Relaxed structures: Fm-3m Al(100) on P63/mmc Mo2GaC(10-10)

10 cells of Al(100) on 2 of Mo2GaC(10-10), with [01-3] along [1-210]; the film is strained by +4.2% and −3.1% in the plane and −0.2% along its normal. The learned potential PET-MAD placed the film on the substrate, for up to three pairs of terminations. DFT then relaxed up to 6 Å on each side of the interface, with the rest of the substrate held and the rest of the film rigid, and the same atoms of each slab alone.

The interface (Al60C20Ga20Mo40), relaxed in r2SCAN+rVV10:
140
Lattice="6.0923 0 0 0 13.104 0 0 0 38.4" pbc="T T F"
Ga 0.005 9.828 6.739
Ga 3.051 9.828 6.739
Mo 1.524 7.93 7.854
Mo 4.57 7.93 7.854
Mo 1.523 11.73 7.855
Mo 4.569 11.73 7.855
C 0 6.566 8.279
C 3.046 6.566 8.279
C 3.045 13.089 8.277
C 6.091 13.089 8.277
Mo 1.524 1.058 9.258
Mo 4.57 1.058 9.258
Mo 1.523 5.49 9.261
Mo 4.569 5.49 9.261
Ga 1.519 9.828 9.608
Ga 4.565 9.828 9.608
Ga 0.005 3.277 9.803
Ga 3.051 3.277 9.803
Mo 0 7.68 10.263
Mo 3.046 7.68 10.263
Mo 0 11.975 10.261
Mo 3.046 11.975 10.261
C 1.522 0.128 11.039
C 4.568 0.128 11.039
C 1.521 6.42 11.039
C 4.567 6.42 11.039
Mo 3.045 1.239 11.983
Mo 6.091 1.239 11.983
Mo 3.044 5.309 11.986
Mo 6.09 5.309 11.986
Ga 0 9.829 12.001
Ga 3.046 9.829 12.001
Ga 1.523 3.276 12.815
Ga 4.569 3.276 12.815
Mo 1.523 7.725 12.815
Mo 4.569 7.725 12.815
Mo 1.523 11.931 12.815
Mo 4.569 11.931 12.815
C 0 0 13.695
C 3.046 0 13.695
C 0 6.552 13.695
C 3.046 6.552 13.695
Mo 1.523 1.173 14.574
Mo 4.569 1.173 14.574
Mo 1.523 5.379 14.574
Mo 4.569 5.379 14.574
Ga 1.523 9.828 14.574
Ga 4.569 9.828 14.574
Ga 3.064 3.283 15.436
Ga 6.076 3.284 15.401
Mo 6.085 7.755 15.444
Mo 0.007 11.89 15.439
Mo 3.051 7.757 15.453
Mo 3.042 11.889 15.461
C 1.528 6.607 16.331
C 4.559 6.596 16.307
C 1.53 13.034 16.313
C 4.564 13.038 16.303
Mo 6.086 1.101 17.144
Mo 3.063 1.115 17.17
Mo 3.046 5.443 17.22
Mo 6.084 5.452 17.193
Ga 3.06 9.834 17.333
Ga 6.08 9.84 17.346
Ga 1.475 3.249 17.774
Ga 4.621 3.288 17.928
Mo 1.522 7.748 18.106
Mo 4.56 7.729 18.098
Mo 1.545 11.909 18.119
Mo 4.551 11.956 18.131
C 6.079 0.021 18.908
C 0.031 6.574 18.967
C 3.008 6.589 19.02
C 3.085 13.085 19.021
Mo 1.542 1.205 19.592
Mo 4.577 5.389 19.683
Mo 4.59 1.274 19.792
Ga 2.852 3.421 20.001
Al 4.385 9.951 19.975
Al 1.611 9.916 20.14
Ga 0.168 3.392 20.247
Mo 1.479 5.739 20.233
Al 5.97 7.785 20.718
Al 6.049 12.082 20.69
Al 3.195 7.697 20.835
Al 3.066 0.187 21.727
Al 0.526 1.341 21.996
Al 4.231 2.728 22.079
Al 5.552 5.382 22.125
Al 1.871 4.064 22.322
Al 5.871 9.912 22.386
Al 1.784 6.647 22.925
Al 2.297 9.231 23.213
Al 4.681 7.524 23.506
Al 3.83 11.359 23.548
Al 1.109 12.177 23.51
Al 4.901 0.736 23.904
Al 2.417 1.897 23.905
Al 6.057 3.306 23.944
Al 3.715 4.81 23.966
Al 0.675 8.035 25.359
Al 4.304 9.277 25.582
Al 3.025 0 25.749
Al 1.834 4.037 25.746
Al 5.582 5.474 25.695
Al 3.03 6.717 25.698
Al 1.853 10.537 25.651
Al 5.522 11.828 25.698
Al 0.615 1.353 25.814
Al 4.238 2.697 25.814
Al 4.886 0.743 27.733
Al 2.449 2.054 27.733
Al 0.012 3.364 27.733
Al 3.668 4.675 27.733
Al 1.231 5.985 27.733
Al 4.886 7.295 27.733
Al 2.449 8.606 27.733
Al 0.012 9.916 27.733
Al 3.668 11.227 27.733
Al 1.231 12.537 27.733
Al 3.06 0.09 29.738
Al 0.623 1.401 29.738
Al 4.278 2.711 29.738
Al 1.841 4.022 29.738
Al 5.497 5.332 29.738
Al 3.06 6.642 29.738
Al 0.623 7.953 29.738
Al 4.278 9.263 29.738
Al 1.841 10.574 29.738
Al 5.497 11.884 29.738
Al 4.886 0.744 31.767
Al 2.449 2.055 31.767
Al 0.012 3.365 31.767
Al 3.668 4.676 31.767
Al 1.231 5.986 31.767
Al 4.886 7.296 31.767
Al 2.449 8.607 31.767
Al 0.012 9.917 31.767
Al 3.668 11.228 31.767
Al 1.231 12.538 31.767

The strained slab of Fm-3m Al(100) alone (Al60), relaxed in r2SCAN+rVV10:
60
Lattice="6.0923 0 0 0 13.104 0 0 0 24" pbc="T T F"
Al 3.048 0.068 7.043
Al 0.611 1.378 7.043
Al 4.267 2.689 7.043
Al 1.83 3.999 7.043
Al 5.485 5.309 7.043
Al 3.048 6.62 7.043
Al 0.611 7.93 7.043
Al 4.267 9.241 7.043
Al 1.83 10.551 7.043
Al 5.485 11.861 7.043
Al 4.876 0.723 9.031
Al 2.439 2.033 9.031
Al 0.002 3.344 9.031
Al 3.658 4.654 9.031
Al 1.221 5.965 9.031
Al 4.876 7.275 9.031
Al 2.439 8.585 9.031
Al 0.002 9.896 9.031
Al 3.658 11.206 9.031
Al 1.221 12.517 9.031
Al 3.048 0.067 11.018
Al 0.611 1.378 11.018
Al 4.267 2.688 11.018
Al 1.83 3.998 11.018
Al 5.485 5.309 11.018
Al 3.048 6.619 11.018
Al 0.611 7.93 11.018
Al 4.267 9.24 11.018
Al 1.83 10.55 11.018
Al 5.485 11.861 11.018
Al 4.876 0.722 13.006
Al 2.439 2.032 13.006
Al 0.002 3.343 13.006
Al 3.657 4.653 13.006
Al 1.22 5.964 13.006
Al 4.876 7.274 13.006
Al 2.439 8.584 13.006
Al 0.002 9.895 13.006
Al 3.657 11.205 13.006
Al 1.22 12.516 13.006
Al 3.05 0.069 15.012
Al 0.613 1.379 15.012
Al 4.268 2.69 15.012
Al 1.831 4 15.012
Al 5.487 5.311 15.012
Al 3.05 6.621 15.012
Al 0.613 7.931 15.012
Al 4.268 9.242 15.012
Al 1.831 10.552 15.012
Al 5.487 11.863 15.012
Al 4.876 0.723 17.041
Al 2.439 2.033 17.041
Al 0.002 3.344 17.041
Al 3.658 4.654 17.041
Al 1.221 5.965 17.041
Al 4.876 7.275 17.041
Al 2.439 8.585 17.041
Al 0.002 9.896 17.041
Al 3.658 11.206 17.041
Al 1.221 12.517 17.041
